Relaxed surfaces of CeMnSi (P4/nmm)

Miller indices refer to the conventional cell with roughly a = 4.2 Å, c = 7.0 Å. A slab's termination, or an adsorbate's site, needn't be the most stable one. Unless it was free, the lattice is the bulk crystal's, which may come from another functional.

A (001) slab (4 Ce, 4 Mn and 4 Si atoms, net moment 0.6 μB), relaxed in r2SCAN:
12
Lattice="4.111 0 0 0 4.1764 0 0 0 27.8838" pbc="T T F"
Ce 3.083 3.132 7.887
Si 1.028 1.044 8.816
Mn 3.083 1.044 10.31
Mn 1.028 3.132 10.258
Si 3.083 3.132 11.773
Ce 1.028 1.044 12.73
Ce 3.083 3.132 15.154
Si 1.028 1.044 16.111
Mn 3.083 1.044 17.626
Mn 1.028 3.132 17.574
Si 3.083 3.132 19.067
Ce 1.028 1.044 19.997

A (001) slab with H added as an adsorbate (16 Ce, 1 H, 16 Mn and 16 Si atoms, net moment 2.7 μB), relaxed in r2SCAN with the first 24 atoms held:
49
Lattice="0 8.3528 0 -8.222 -4.1764 0 0 0 27.8838" pbc="T T F"
Ce -5.139 -1.044 6.637
Ce -5.139 3.132 6.637
Ce -1.028 3.132 6.637
Ce -1.028 7.309 6.637
Si -7.194 -3.132 7.566
Si -7.194 1.044 7.566
Si -3.083 1.044 7.566
Si -3.083 5.221 7.566
Mn -7.194 -1.044 9.008
Mn -3.083 -1.044 9.008
Mn -7.194 3.132 9.008
Mn -3.083 3.132 9.008
Mn -5.139 1.044 9.06
Mn -1.028 1.044 9.06
Mn -5.139 5.221 9.06
Mn -1.028 5.221 9.06
Si -5.139 -1.044 10.523
Si -5.139 3.132 10.523
Si -1.028 3.132 10.523
Si -1.028 7.309 10.523
Ce -7.194 -3.132 11.48
Ce -7.194 1.044 11.48
Ce -3.083 1.044 11.48
Ce -3.083 5.221 11.48
Ce -5.139 -1.038 13.919
Ce -5.138 3.126 13.919
Ce -1.028 3.132 13.904
Ce -1.027 7.308 13.904
Si -7.194 -3.133 14.855
Si -7.21 1.044 14.878
Si -3.067 1.044 14.877
Si -3.083 5.22 14.855
Mn -7.219 -1.055 16.332
Mn -3.058 -1.055 16.332
Mn -5.138 1.043 16.336
Mn -7.219 3.142 16.332
Mn -3.058 3.142 16.332
Mn -1 1.044 16.403
Mn -5.139 5.22 16.373
Mn -1.055 5.22 16.403
Si -5.139 -1.014 17.766
Si -5.139 3.101 17.767
Si -1.027 3.132 17.871
Si -1.028 7.308 17.871
Ce -7.187 1.044 18.729
Ce -3.09 1.043 18.729
Ce -7.053 -3.133 18.878
Ce -3.224 5.22 18.878
H -5.138 5.223 20.206

A (001) slab with N added as an adsorbate (16 Ce, 16 Mn, 1 N and 16 Si atoms, net moment 7.2 μB), relaxed in r2SCAN with the first 24 atoms held:
49
Lattice="0 8.3528 0 -8.222 -4.1764 0 0 0 27.8838" pbc="T T F"
Ce -5.139 -1.044 6.637
Ce -5.139 3.132 6.637
Ce -1.028 3.132 6.637
Ce -1.028 7.309 6.637
Si -7.194 -3.132 7.566
Si -7.194 1.044 7.566
Si -3.083 1.044 7.566
Si -3.083 5.221 7.566
Mn -7.194 -1.044 9.008
Mn -3.083 -1.044 9.008
Mn -7.194 3.132 9.008
Mn -3.083 3.132 9.008
Mn -5.139 1.044 9.06
Mn -1.028 1.044 9.06
Mn -5.139 5.221 9.06
Mn -1.028 5.221 9.06
Si -5.139 -1.044 10.523
Si -5.139 3.132 10.523
Si -1.028 3.132 10.523
Si -1.028 7.309 10.523
Ce -7.194 -3.132 11.48
Ce -7.194 1.044 11.48
Ce -3.083 1.044 11.48
Ce -3.083 5.221 11.48
Ce -5.143 -1.044 13.906
Ce -5.142 3.132 13.88
Ce -1.039 3.132 13.888
Ce -1.006 7.309 13.886
Si -7.203 -3.143 14.874
Si -7.203 1.054 14.874
Si -3.073 1.055 14.869
Si -3.073 5.21 14.869
Mn -7.288 -1.044 16.294
Mn -2.987 -1.044 16.295
Mn -5.137 1.123 16.33
Mn -5.137 5.141 16.33
Mn -1.028 1.044 16.444
Mn -7.2 3.132 16.401
Mn -3.075 3.132 16.403
Mn -1.028 5.221 16.444
Si -5.145 -1.044 17.517
Si -5.144 3.132 17.874
Si -1.053 3.132 17.921
Si -0.989 7.309 17.924
Ce -6.993 -2.917 18.842
Ce -6.993 0.829 18.842
Ce -3.291 0.81 18.85
Ce -3.291 5.455 18.85
N -5.137 -1.044 19.307

A (001) slab (16 Ce, 16 Mn and 16 Si atoms, net moment 2.1 μB), relaxed in r2SCAN with the first 24 atoms held:
48
Lattice="0 8.3528 0 -8.222 -4.1764 0 0 0 27.8838" pbc="T T F"
Ce -5.139 -1.044 6.637
Ce -5.139 3.132 6.637
Ce -1.028 3.132 6.637
Ce -1.028 7.309 6.637
Si -7.194 -3.132 7.566
Si -7.194 1.044 7.566
Si -3.083 1.044 7.566
Si -3.083 5.221 7.566
Mn -7.194 -1.044 9.008
Mn -3.083 -1.044 9.008
Mn -7.194 3.132 9.008
Mn -3.083 3.132 9.008
Mn -5.139 1.044 9.06
Mn -1.028 1.044 9.06
Mn -5.139 5.221 9.06
Mn -1.028 5.221 9.06
Si -5.139 -1.044 10.523
Si -5.139 3.132 10.523
Si -1.028 3.132 10.523
Si -1.028 7.309 10.523
Ce -7.194 -3.132 11.48
Ce -7.194 1.044 11.48
Ce -3.083 1.044 11.48
Ce -3.083 5.221 11.48
Ce -5.139 -1.044 13.911
Ce -5.141 3.132 13.897
Ce -1.029 3.132 13.908
Ce -1.021 7.309 13.908
Si -7.195 -3.134 14.868
Si -7.195 1.045 14.868
Si -3.083 1.046 14.866
Si -3.083 5.219 14.866
Mn -7.193 -1.044 16.323
Mn -3.082 -1.044 16.326
Mn -7.186 3.132 16.328
Mn -3.091 3.132 16.331
Mn -5.138 1.048 16.379
Mn -1.028 1.044 16.38
Mn -5.138 5.217 16.379
Mn -1.028 5.221 16.38
Si -5.139 -1.044 17.807
Si -5.139 3.132 17.82
Si -1.026 3.132 17.809
Si -1.026 7.309 17.81
Ce -7.196 -3.131 18.748
Ce -7.196 1.042 18.748
Ce -3.08 1.043 18.752
Ce -3.08 5.222 18.752
